Relaxed point defects in BaFeN2 (Cmce)

Each is one defect in a periodic cell, named by the atoms that it adds and removes. Nearby atoms may have rearranged, and its site needn't be the most stable one. Unless it was free, the lattice is the bulk crystal's, which may come from another functional.

One interstitial He atom (Ba12Fe12HeN24), relaxed in r2SCAN with the lattice free:
49
Lattice="-5.6446 0.017 -7.6321 3.0123 5.6796 -7.7873 0.4209 -0.01 -23.211" pbc="T T T"
Fe -2.243 5.112 -35.814
N -2.202 4.467 -34.039
N 0.359 4.338 -31.516
Ba -2.389 3.804 -31.33
Fe 0.502 5.066 -29.874
N 1.913 4.447 -29.082
N -0.889 4.666 -28.947
Fe -2.41 5.144 -28.044
Ba -2.392 1.822 -27.486
Ba 0.609 3.932 -26.645
N -2.397 4.52 -26.277
N -0.964 0.578 -25.152
N -3.935 1.231 -25.083
He -1.028 2.831 -25.148
Fe -2.492 0.471 -24.195
N 0.359 4.414 -23.843
Ba -2.597 3.886 -23.547
Ba 0.384 1.762 -22.715
N -2.403 1.181 -22.452
Fe 0.389 5.096 -22.175
N 1.763 4.478 -21.329
N -1.053 4.682 -21.336
Fe -2.529 5.121 -20.344
N 0.323 1.246 -19.987
Ba -2.574 1.845 -19.756
Ba 0.376 3.85 -18.851
N -2.365 4.413 -18.615
Fe 0.344 0.566 -18.299
N -1.108 0.975 -17.472
N -4.095 1.279 -17.342
Fe -2.606 0.563 -16.481
N 0.19 4.394 -16.096
Ba -2.664 3.834 -15.897
Ba 0.256 1.769 -14.972
N -2.541 1.215 -14.709
Fe 0.227 5.071 -14.413
N 1.615 4.451 -13.586
N -1.186 4.613 -13.555
N 0.136 1.282 -12.227
Ba -2.684 1.83 -12.013
Ba 0.224 3.874 -11.08
Fe 0.175 0.601 -10.534
N -1.262 1.019 -9.677
N -4.265 1.248 -9.58
Fe -2.763 0.553 -8.717
Ba 0.145 1.784 -7.226
N -2.716 1.189 -6.937
N -0.026 1.248 -4.463
Fe 0.073 0.488 -2.813
